Relaxed structures from a DFT study of As on Ga's site next to O on As's site in GaAs (F-43m)

They can include metastable forms and reference structures, such as a clean host or a free molecule. Learned potentials proposed many of the starting structures, and made any amorphous part.

A periodic cell (As128Ga127O, charge +1), relaxed in HSE06:
256
Lattice="-11.367 11.367 11.367 11.367 -11.367 11.367 11.367 11.367 -11.367" pbc="T T T"
As 12.683 9.908 -9.909
As 9.908 12.683 -9.909
Ga 11.291 8.468 -8.469
Ga 8.468 11.291 -8.469
As 7.103 7.102 -7.103
As 12.789 7.094 -7.095
As 9.926 9.926 -7.057
As 7.094 12.789 -7.095
Ga 5.687 5.687 -5.687
Ga 11.366 5.672 -5.673
Ga 5.672 11.365 -5.673
Ga 8.506 8.506 -5.649
As 7.137 4.281 -4.282
As 12.792 4.257 -4.257
As 4.281 7.137 -4.282
As 9.954 7.101 -4.25
As 7.101 9.954 -4.25
As 4.257 12.792 -4.257
Ga 5.727 2.872 -2.873
Ga 2.872 5.727 -2.873
Ga 11.368 2.838 -2.838
Ga 17.048 2.841 -2.841
Ga 8.537 5.686 -2.831
Ga 14.211 5.686 -2.843
Ga 5.686 8.537 -2.831
Ga 11.372 8.527 -2.834
Ga 2.838 11.368 -2.838
Ga 8.527 11.372 -2.834
Ga 5.686 14.211 -2.843
Ga 2.841 17.047 -2.841
O 1.849 1.849 -1.85
As 4.288 4.288 -1.481
As 7.101 1.425 -1.426
As 12.79 1.419 -1.419
As 18.467 1.416 -1.416
As 9.951 4.26 -1.414
As 15.632 4.263 -1.42
As 1.425 7.1 -1.426
As 7.104 7.104 -1.42
As 12.792 7.103 -1.417
As 9.946 9.945 -1.418
As 4.26 9.951 -1.414
As 1.419 12.79 -1.419
As 7.103 12.792 -1.417
As 4.263 15.632 -1.42
As 1.416 18.467 -1.416
Ga 2.76 2.759 -0.334
As 0.035 0.036 -0.035
Ga 5.678 0.002 -0.002
Ga 11.365 -0.001 0
Ga 17.034 -0.001 0.001
Ga 8.525 2.837 -0.002
Ga 14.204 2.852 0.004
Ga 0.002 5.677 -0.002
Ga 5.683 5.683 0.001
Ga 11.369 5.685 0.006
Ga 2.837 8.525 -0.002
Ga 8.525 8.525 0.006
Ga 0 11.364 0
Ga 5.685 11.369 0.006
Ga 2.852 14.204 0.004
Ga -0.001 17.034 0.001
As 4.155 1.427 1.29
As 1.427 4.155 1.29
As 7.1 -1.415 1.415
As 12.785 -1.422 1.421
As 18.423 -1.441 1.44
As 9.947 1.424 1.424
As 15.625 1.426 1.421
As 7.095 4.256 1.413
As 12.792 4.279 1.438
As -1.415 7.1 1.415
As 4.256 7.095 1.413
As 9.945 7.104 1.427
As 1.424 9.947 1.424
As 7.104 9.945 1.427
As -1.421 12.785 1.421
As 4.279 12.791 1.438
As 1.426 15.625 1.421
As -1.441 18.423 1.44
Ga 5.681 -2.835 2.834
Ga 11.361 -2.842 2.841
Ga 2.808 0.025 2.804
Ga 8.52 0.003 2.839
Ga 14.201 0.005 2.84
Ga 0.025 2.808 2.805
Ga 5.615 2.836 2.773
Ga 17.054 2.842 2.836
Ga 11.366 2.852 2.847
Ga 2.836 5.615 2.773
Ga -2.835 5.68 2.834
Ga 8.519 5.681 2.843
Ga 0.003 8.519 2.839
Ga 5.681 8.519 2.843
Ga 11.37 8.527 2.847
Ga -2.842 11.361 2.841
Ga 2.852 11.365 2.847
Ga 8.527 11.37 2.847
Ga 0.005 14.201 2.84
Ga 2.843 17.054 2.836
Ga 17.015 -2.861 2.861
Ga 14.211 5.709 2.866
Ga 5.709 14.211 2.866
Ga -2.861 17.015 2.861
As 4.236 -1.411 4.226
As 7.062 1.427 4.218
As -1.411 4.236 4.226
As 4.251 4.25 4.245
As 1.428 7.062 4.218
As 7.101 -4.26 4.259
As 12.787 -4.263 4.263
As 9.94 -1.422 4.263
As 15.617 -1.413 4.266
As 1.416 1.416 4.266
As 12.784 1.425 4.263
As 9.945 4.276 4.271
As 15.635 4.269 4.264
As -4.26 7.101 4.259
As 7.107 7.107 4.266
As 12.795 7.149 4.304
As -1.422 9.94 4.263
As 4.276 9.945 4.271
As 9.952 9.952 4.266
As -4.263 12.786 4.263
As 1.425 12.784 4.263
As 7.149 12.794 4.304
As -1.412 15.617 4.266
As 4.269 15.634 4.264
Ga 5.696 -5.687 5.686
Ga 11.365 -5.684 5.683
Ga 2.843 -2.836 5.679
Ga 8.524 -2.848 5.686
Ga 14.197 -2.83 5.68
Ga -0.001 -0.001 5.699
Ga 5.668 0.002 5.662
Ga 11.36 0.002 5.681
Ga -2.836 2.843 5.679
Ga 2.841 2.841 5.686
Ga 8.501 2.844 5.658
Ga 14.209 2.844 5.681
Ga -5.687 5.696 5.686
Ga 0.002 5.668 5.662
Ga 5.68 5.68 5.671
Ga 11.369 5.705 5.698
Ga -2.848 8.523 5.686
Ga 2.844 8.501 5.658
Ga 8.532 8.532 5.686
Ga -5.684 11.365 5.683
Ga 0.002 11.36 5.681
Ga 5.705 11.369 5.698
Ga -2.83 14.197 5.68
Ga 2.844 14.209 5.68
As 7.121 -7.117 7.116
As 12.847 -7.079 7.079
As 4.269 -4.264 7.099
As 9.953 -4.272 7.11
As 1.427 -1.422 7.109
As 7.096 -1.422 7.09
As 12.78 -1.416 7.107
As -1.422 1.426 7.109
As 4.264 1.419 7.101
As 9.929 1.424 7.088
As -4.264 4.269 7.099
As 1.419 4.263 7.101
As 7.103 4.267 7.097
As 12.786 4.265 7.103
As -7.116 7.121 7.116
As -1.422 7.096 7.09
As 4.268 7.103 7.097
As 9.956 7.14 7.131
As 1.425 9.929 7.088
As -4.272 9.953 7.11
As 7.14 9.956 7.131
As -7.079 12.847 7.078
As -1.416 12.78 7.107
As 4.265 12.786 7.103
Ga 8.594 -5.752 8.53
Ga 5.709 -2.866 8.523
Ga 11.368 -2.842 8.529
Ga 2.852 -0.004 8.529
Ga 8.52 -0.002 8.515
Ga 5.686 2.842 8.522
Ga 11.363 2.837 8.515
Ga -0.004 2.852 8.529
Ga -2.866 5.709 8.523
Ga 2.842 5.686 8.522
Ga 8.531 5.687 8.524
Ga -0.001 8.52 8.515
Ga 5.687 8.531 8.524
Ga -5.752 8.594 8.53
Ga -2.841 11.368 8.529
Ga 2.837 11.362 8.515
Ga 11.7 -8.607 8.607
Ga 11.392 8.562 8.558
Ga 8.562 11.392 8.558
Ga -8.607 11.7 8.607
As 10.077 -7.212 9.939
As 7.149 -4.305 9.939
As 4.279 -1.438 9.942
As 9.942 -1.42 9.943
As 1.419 1.419 9.944
As 7.103 1.417 9.941
As -1.438 4.279 9.942
As 4.257 4.257 9.941
As 9.945 4.258 9.94
As -4.305 7.149 9.939
As 1.417 7.103 9.941
As 7.094 7.094 9.944
As -1.42 9.942 9.943
As 4.258 9.945 9.94
As -7.212 10.077 9.939
As 9.909 9.909 10.051
Ga 8.562 -8.559 11.341
Ga -8.559 8.562 11.341
Ga 5.705 -5.699 11.364
Ga 2.852 -2.847 11.368
Ga 8.527 -2.848 11.363
Ga 0 -0.001 11.369
Ga 5.685 -0.007 11.364
Ga 2.838 2.838 11.366
Ga 8.527 2.834 11.361
Ga -2.847 2.852 11.368
Ga -5.699 5.705 11.364
Ga -0.006 5.685 11.364
Ga 5.672 5.672 11.368
Ga -2.847 8.527 11.363
Ga 2.834 8.527 11.361
Ga 8.469 8.469 11.443
As 7.14 -7.131 12.778
As 4.276 -4.271 12.788
As 1.424 -1.425 12.786
As 7.104 -1.427 12.788
As -1.425 1.424 12.786
As 4.26 1.413 12.783
As 7.101 4.25 12.779
As -4.271 4.276 12.788
As 1.413 4.26 12.783
As -7.131 7.14 12.778
As -1.427 7.104 12.788
As 4.25 7.101 12.779
Ga 5.681 -2.844 14.214
Ga 2.837 0.001 14.208
Ga 0.001 2.837 14.208
Ga 5.686 2.83 14.196
Ga -2.843 5.681 14.214
Ga 2.831 5.686 14.196
As 4.256 -1.414 15.638
As 1.425 1.425 15.633
As -1.414 4.256 15.638
As 4.281 4.281 15.596
Ga 2.872 2.872 17.007
Ga 2.836 -2.773 17.118
Ga 0.002 0.002 17.056
Ga -2.773 2.836 17.118
As 1.427 -1.29 18.578
As -1.29 1.427 18.578

A periodic cell (As128Ga127O, charge -1), relaxed in r2SCAN:
256
Lattice="-11.3358 11.3358 11.3358 11.3358 -11.3358 11.3358 11.3358 11.3358 -11.3358" pbc="T T T"
As 12.756 7.093 -7.092
As 9.911 9.915 -7.09
Ga 11.344 5.677 -5.669
Ga 16.997 5.661 -5.659
Ga 8.495 8.495 -5.669
Ga 5.67 11.335 -5.672
Ga 11.328 11.333 -5.669
Ga 8.5 14.168 -5.669
As 7.117 4.268 -4.251
As 12.755 4.256 -4.252
As 9.93 7.097 -4.252
As 7.082 9.915 -4.251
As 9.913 12.75 -4.247
Ga 11.343 2.838 -2.831
Ga 16.99 2.844 -2.829
Ga 5.759 2.867 -2.776
Ga 8.519 5.685 -2.83
Ga 14.162 5.678 -2.827
Ga 5.662 8.495 -2.837
Ga 11.335 8.516 -2.823
Ga 8.497 11.333 -2.825
Ga 5.651 14.177 -2.846
As 7.132 1.412 -1.383
As 12.756 1.418 -1.413
As 18.401 1.421 -1.423
As 4.257 4.251 -1.418
As 9.926 4.252 -1.416
As 15.573 4.257 -1.413
As 7.083 7.086 -1.419
As 12.747 7.091 -1.409
As 4.244 9.915 -1.422
As 9.914 9.92 -1.401
As 7.054 12.751 -1.433
As 4.237 15.605 -1.429
Ga 11.346 0.001 0.009
Ga 16.997 0.006 -0.007
Ga 2.825 2.823 -0.021
Ga 8.528 2.839 0.025
Ga 14.164 2.841 0.01
Ga 19.819 2.834 -0.011
Ga 5.664 5.669 0
Ga 11.328 5.674 0.009
Ga 17 5.667 -0.002
Ga 2.827 8.495 -0.01
Ga 8.485 8.502 0.015
Ga 14.156 8.51 0.016
Ga 0.008 11.337 -0.01
Ga 5.662 11.326 0.006
Ga 2.837 14.178 -0.006
Ga 8.466 14.159 -0.017
Ga 5.662 17.005 -0.002
As 12.756 -1.423 1.424
As 4.246 1.416 1.41
As 9.936 1.417 1.435
As 15.581 1.418 1.422
As 21.253 1.413 1.397
As 1.416 4.242 1.406
As 7.081 4.247 1.417
As 12.752 4.261 1.425
As 18.417 4.25 1.42
As -1.41 7.083 1.415
As 4.238 7.08 1.411
As 9.907 7.079 1.415
As 1.419 9.919 1.411
As 7.074 9.921 1.428
As 12.709 9.886 1.443
As 9.832 12.713 1.388
As -1.404 12.763 1.404
As 4.25 12.76 1.416
As 1.415 15.631 1.372
As 7.07 15.588 1.415
Ga 5.651 -2.822 2.827
Ga 2.829 -0.001 2.825
Ga 8.5 0.001 2.836
Ga 14.167 0.003 2.84
Ga 19.839 0 2.819
Ga 0.002 2.819 2.82
Ga 5.663 2.831 2.829
Ga 11.338 2.847 2.849
Ga 16.999 2.838 2.836
Ga -2.808 5.643 2.829
Ga 2.828 5.658 2.826
Ga 8.483 5.678 2.833
Ga 14.161 5.688 2.845
Ga 0.007 8.498 2.83
Ga 5.654 8.496 2.823
Ga -2.811 11.337 2.824
Ga 2.838 11.335 2.832
Ga 0.011 14.196 2.808
Ga 2.837 17.009 2.825
Ga 0 19.843 2.824
Ga 11.209 8.543 2.901
Ga 8.544 11.24 2.912
Ga 5.685 14.151 2.852
As 15.592 -1.42 4.245
As 1.413 1.409 4.248
As 18.422 1.416 4.245
As 4.245 4.246 4.25
As 1.42 7.08 4.249
As 7.065 7.09 4.246
As 12.749 7.123 4.234
As -1.403 9.919 4.249
As -4.218 12.755 4.248
As 1.419 12.767 4.236
As -1.404 15.6 4.24
As 4.25 15.587 4.243
As 7.053 -4.235 4.253
As 4.244 -1.407 4.25
As 9.913 -1.421 4.253
As 7.086 1.423 4.252
As 12.749 1.42 4.258
As -1.4 4.233 4.25
As 9.917 4.27 4.254
As 15.582 4.258 4.251
As -4.204 7.051 4.255
As 4.25 9.921 4.253
As 7.11 12.746 4.257
As 10.054 10.052 4.388
Ga 8.527 8.583 5.549
Ga 2.831 -2.828 5.67
Ga 8.497 -2.843 5.67
Ga 14.172 -2.839 5.66
Ga 5.67 0.003 5.668
Ga 11.328 0 5.67
Ga 2.831 2.828 5.665
Ga 8.503 2.848 5.668
Ga 14.165 2.842 5.669
Ga 0.01 5.659 5.667
Ga 5.661 5.674 5.661
Ga 11.348 5.702 5.656
Ga -2.809 8.493 5.669
Ga 2.839 8.499 5.668
Ga -5.605 11.329 5.674
Ga 0.012 11.339 5.664
Ga 5.686 11.338 5.666
Ga -2.81 14.179 5.666
Ga 2.838 14.171 5.668
Ga 8.544 14.091 5.763
As 9.899 7.136 7.019
As 10.053 12.615 6.951
As 12.709 -7.112 7.117
As 9.914 -4.267 7.083
As 15.579 -4.261 7.082
As 4.244 -4.246 7.088
As 1.416 -1.409 7.089
As 7.082 -1.418 7.088
As 12.752 -1.421 7.077
As 4.256 1.422 7.087
As 9.911 1.421 7.089
As 15.58 1.417 7.075
As 1.42 4.243 7.091
As -4.254 4.255 7.084
As 7.087 4.268 7.086
As 12.746 4.264 7.078
As -1.402 7.074 7.09
As 4.248 7.082 7.095
As -4.217 9.905 7.098
As 1.419 9.912 7.091
As 7.108 9.93 7.074
As -1.403 12.754 7.084
As 4.25 12.751 7.083
As 7.074 15.576 7.083
As -6.936 12.76 7.168
Ga 11.285 8.668 8.335
Ga 8.527 11.455 8.421
Ga 8.485 -5.684 8.502
Ga 14.156 -5.685 8.493
Ga 5.662 -2.832 8.508
Ga 11.335 -2.845 8.487
Ga 2.836 0.007 8.506
Ga 8.495 0.001 8.508
Ga 14.167 -0.003 8.495
Ga -0.004 2.832 8.507
Ga 5.67 2.844 8.509
Ga 11.336 2.843 8.496
Ga -2.831 5.666 8.505
Ga 2.835 5.659 8.516
Ga 8.518 5.708 8.482
Ga 14.158 5.694 8.486
Ga -5.666 8.502 8.501
Ga 0.011 8.486 8.518
Ga 5.683 8.526 8.477
Ga -2.809 11.334 8.51
Ga 2.839 11.336 8.504
As 12.731 7.201 9.802
As 9.907 -7.084 9.924
As 12.747 -4.26 9.912
As 7.083 -4.249 9.918
As 4.243 -1.415 9.928
As 9.93 -1.417 9.906
As 1.412 1.413 9.925
As 7.075 1.42 9.933
As 12.756 1.424 9.911
As -1.426 4.241 9.927
As 4.241 4.235 9.946
As 9.916 4.271 9.902
As -4.25 7.084 9.919
As 7.082 7.094 9.909
As -7.09 9.926 9.9
As -1.402 9.913 9.929
As 4.248 9.908 9.922
As 9.899 9.984 9.867
As 1.411 7.053 9.951
Ga 11.328 -5.677 11.329
Ga 8.519 -2.838 11.318
Ga 8.504 2.846 11.333
Ga 5.67 5.669 11.334
Ga 11.336 5.734 11.269
Ga -8.513 8.517 11.309
Ga -2.831 8.498 11.337
Ga 2.836 8.488 11.344
Ga 8.518 8.521 11.295
Ga -5.671 11.339 11.329
Ga -0.005 0.01 11.355
Ga 5.653 -0.005 11.357
Ga 2.814 2.812 11.37
Ga -0.006 5.623 11.38
As 7.117 -1.417 12.736
As -7.099 7.097 12.734
As 9.916 7.101 12.732
As -9.926 9.925 12.739
As -4.254 9.92 12.749
As 7.087 9.917 12.736
As 4.257 -4.25 12.752
As 4.216 1.388 12.811
As 1.383 4.17 12.833
As 7.075 4.245 12.758
As -1.426 7.077 12.762
As 4.241 7.058 12.769
Ga 5.758 -2.892 14.136
Ga 2.899 -0.185 14.2
Ga -0.211 2.815 14.19
Ga 5.664 2.815 14.188
Ga 2.814 5.633 14.192
Ga -2.87 5.685 14.18
Ga 8.504 5.671 14.158
Ga -0.004 8.496 14.171
Ga 5.67 8.494 14.159
O 0.262 1.537 15.473
As 4.399 -1.5 15.579
As 4.217 4.193 15.615
As -1.505 4.281 15.626
As 1.412 7.079 15.59
As 7.075 7.07 15.584
As 1.707 0.862 16.141
Ga 5.665 -5.661 17
Ga 2.858 -2.793 16.975
Ga -0.004 5.648 16.993
Ga 5.653 5.646 17.009
Ga 2.9 2.802 17.188
As 1.46 -1.116 18.119
As 4.246 -4.233 18.413
Ga 2.858 0.028 19.796
Ga -0.126 2.766 19.796
As 1.413 1.433 21.216
Ga 0.013 0.011 22.637

A periodic cell (As128Ga127O, charge -1), relaxed in HSE06:
256
Lattice="-11.367 11.367 11.367 11.367 -11.367 11.367 11.367 11.367 -11.367" pbc="T T T"
As 9.94 9.973 -7.156
Ga 8.538 8.548 -5.72
Ga 14.198 8.528 -5.712
Ga 11.369 11.358 -5.713
Ga 8.513 14.209 -5.686
As 7.116 4.283 -4.274
As 12.776 4.285 -4.287
As 9.949 7.123 -4.284
As 15.623 7.103 -4.28
As 7.1 9.94 -4.277
As 9.942 12.773 -4.279
Ga 11.364 2.86 -2.855
Ga 8.535 5.701 -2.854
Ga 5.681 8.517 -2.85
Ga 11.373 8.528 -2.851
Ga 8.526 11.353 -2.852
Ga 2.875 17.031 -2.852
Ga 5.705 2.859 -2.842
Ga 14.208 5.682 -2.85
Ga 2.839 11.369 -2.838
Ga 5.694 14.197 -2.837
As 7.12 1.431 -1.42
As 12.775 1.433 -1.423
As 18.473 1.413 -1.362
As 4.234 4.223 -1.411
As 9.946 4.276 -1.424
As 15.625 4.257 -1.422
As 1.425 7.092 -1.418
As 7.094 7.093 -1.422
As 12.79 7.106 -1.424
As 4.264 9.942 -1.424
As 9.943 9.934 -1.423
As 1.42 12.795 -1.421
As 7.114 12.772 -1.42
As 4.286 15.617 -1.414
As 1.493 18.438 -1.414
Ga 11.363 0.021 0.021
Ga 17.01 0.025 0.025
Ga 2.81 2.786 0.036
Ga 8.534 2.854 0.008
Ga 14.19 2.854 0.005
Ga 5.667 5.665 0.002
Ga 11.362 5.697 0.005
Ga 17.039 5.682 0.006
Ga 2.847 8.517 0
Ga 8.516 8.518 0.003
Ga 5.683 11.362 0.003
Ga 11.363 11.355 0.002
Ga 2.841 14.218 0.002
Ga 8.538 14.186 0.005
Ga 19.927 2.795 0.106
As 7.12 -1.42 1.431
As 12.775 -1.423 1.433
As 18.473 -1.362 1.413
As -1.316 1.369 1.369
As 4.297 1.416 1.416
As 15.592 1.439 1.44
As 1.397 4.236 1.437
As 7.113 4.272 1.431
As 12.776 4.278 1.43
As 18.454 4.266 1.424
As 4.267 7.1 1.431
As 9.943 7.113 1.432
As 15.622 7.109 1.425
As 1.414 9.942 1.407
As 7.102 9.943 1.429
As 4.261 12.789 1.423
As 9.951 12.772 1.434
As 1.415 15.649 1.413
As 7.127 15.603 1.434
As 9.952 1.452 1.452
Ga -0.031 19.939 2.73
Ga 2.81 0.036 2.787
Ga 19.927 0.106 2.795
Ga -0.1 2.839 2.839
Ga 5.695 2.848 2.848
Ga 2.834 5.666 2.829
Ga -0.009 8.515 2.822
Ga 2.828 11.366 2.831
Ga 0 14.226 2.832
Ga 2.845 17.052 2.84
Ga 11.364 -2.855 2.86
Ga 5.705 -2.842 2.859
Ga 8.534 0.008 2.854
Ga 14.19 0.005 2.855
Ga 11.361 2.889 2.889
Ga 17.039 2.851 2.851
Ga 8.528 5.695 2.867
Ga 14.198 5.692 2.855
Ga 5.692 8.52 2.862
Ga 11.364 8.535 2.86
Ga 8.528 11.352 2.861
Ga 5.688 14.199 2.854
As 4.234 -1.411 4.223
As 1.397 1.437 4.236
As 1.405 7.093 4.246
As -1.416 9.947 4.247
As -1.432 15.69 4.199
As 1.4 18.515 4.195
As 7.116 -4.274 4.283
As 12.776 -4.288 4.286
As 9.946 -1.424 4.276
As 15.625 -1.422 4.257
As 7.113 1.431 4.273
As 12.776 1.43 4.278
As 18.454 1.424 4.267
As -1.438 4.291 4.291
As 4.262 4.26 4.261
As 9.961 4.332 4.332
As 15.621 4.271 4.271
As -4.26 7.112 4.26
As 7.124 7.117 4.299
As 12.782 7.111 4.28
As 4.239 9.942 4.253
As 9.943 9.94 4.292
As 1.416 12.797 4.255
As 7.1 12.77 4.28
As 4.262 15.626 4.266
Ga -2.833 14.249 5.646
Ga -0.003 17.083 5.639
Ga 8.535 -2.854 5.702
Ga 14.208 -2.85 5.682
Ga 5.667 0.002 5.665
Ga 11.362 0.005 5.698
Ga 17.039 0.006 5.682
Ga 2.834 2.829 5.666
Ga 8.528 2.867 5.695
Ga 14.198 2.855 5.692
Ga -5.672 5.682 5.682
Ga -0.011 5.694 5.695
Ga 5.681 5.684 5.684
Ga -2.831 8.527 5.675
Ga 2.812 8.52 5.666
Ga -5.644 11.372 5.656
Ga -0.003 11.373 5.674
Ga 5.649 11.362 5.678
Ga 11.369 11.355 5.721
Ga 2.838 14.211 5.688
Ga 5.693 17.031 5.695
Ga 11.342 5.808 5.809
Ga 8.557 8.516 5.763
Ga 8.534 14.106 5.778
As 9.949 -4.284 7.123
As 15.623 -4.28 7.103
As 1.425 -1.418 7.092
As 7.094 -1.422 7.093
As 12.79 -1.424 7.106
As 4.267 1.43 7.1
As 9.943 1.432 7.113
As 15.622 1.425 7.109
As 1.405 4.246 7.093
As -4.26 4.259 7.112
As 7.124 4.299 7.117
As 12.782 4.28 7.111
As -7.08 7.102 7.102
As -1.419 7.118 7.118
As 4.209 7.081 7.081
As 7.026 9.915 7.084
As -4.24 9.952 7.095
As 1.409 9.95 7.101
As -7.037 12.814 7.066
As -1.422 12.813 7.08
As 4.252 12.791 7.114
As 7.109 15.601 7.124
As 9.891 12.607 7.249
As 10.049 7.318 7.318
Ga -8.425 11.359 8.443
Ga 8.538 -5.721 8.548
Ga 14.198 -5.712 8.528
Ga 5.681 -2.85 8.517
Ga 11.373 -2.851 8.528
Ga 2.847 0 8.517
Ga 8.516 0.003 8.518
Ga -0.009 2.822 8.515
Ga 5.692 2.862 8.52
Ga 11.364 2.86 8.535
Ga -2.831 5.675 8.527
Ga 2.812 5.666 8.52
Ga 8.557 5.763 8.516
Ga -5.647 8.517 8.518
Ga -0.005 8.539 8.539
Ga 5.615 8.496 8.496
Ga -2.83 11.383 8.517
Ga 2.829 11.367 8.53
Ga 5.697 14.18 8.551
Ga 8.392 11.116 8.719
Ga 11.568 8.903 8.903
O 9.091 9.755 9.755
As 7.1 -4.277 9.94
As 4.264 -1.424 9.942
As 9.943 -1.423 9.934
As 1.414 1.407 9.942
As 7.102 1.429 9.943
As -1.416 4.247 9.947
As 4.239 4.253 9.942
As 9.943 4.292 9.94
As 7.026 7.084 9.915
As -7.066 9.928 9.928
As 4.245 9.949 9.949
As -9.889 12.645 9.922
As 9.94 -7.156 9.973
As -4.24 7.095 9.952
As 1.409 7.101 9.95
As -1.421 9.963 9.963
As 11.416 10.787 10.787
Ga 8.392 8.719 11.116
Ga 11.369 -5.713 11.358
Ga 8.526 -2.853 11.353
Ga 2.84 -2.839 11.369
Ga 5.683 0.003 11.362
Ga 11.363 0.002 11.355
Ga 2.828 2.831 11.367
Ga 8.528 2.861 11.352
Ga -5.644 5.656 11.372
Ga -0.003 5.673 11.374
Ga 5.649 5.678 11.362
Ga 11.369 5.721 11.355
Ga -8.425 8.443 11.359
Ga -2.83 8.517 11.383
Ga 2.829 8.529 11.367
Ga -5.662 11.353 11.353
As 9.891 7.249 12.607
As -9.889 9.922 12.645
As 9.942 -4.279 12.773
As 1.42 -1.421 12.795
As 7.114 -1.42 12.772
As 4.261 1.423 12.789
As 9.951 1.434 12.772
As 1.416 4.255 12.797
As 7.1 4.28 12.77
As -7.037 7.066 12.814
As -1.422 7.08 12.813
As 4.252 7.114 12.791
Ga 8.534 5.778 14.106
Ga 8.513 -5.687 14.209
Ga 5.694 -2.837 14.197
Ga 2.841 0.002 14.218
Ga 8.538 0.005 14.187
Ga 0 2.832 14.226
Ga 5.688 2.854 14.199
Ga -2.833 5.645 14.249
Ga 2.838 5.688 14.211
Ga 5.697 8.551 14.181
As 4.286 -1.414 15.617
As 1.415 1.413 15.649
As 7.127 1.434 15.603
As 4.262 4.266 15.627
As 7.109 7.123 15.602
As -1.432 4.199 15.69
Ga 2.875 -2.852 17.031
Ga 5.693 5.695 17.031
Ga 2.845 2.84 17.052
Ga -0.003 5.639 17.083
As 1.493 -1.414 18.438
As 1.4 4.195 18.515
Ga -0.031 2.73 19.939
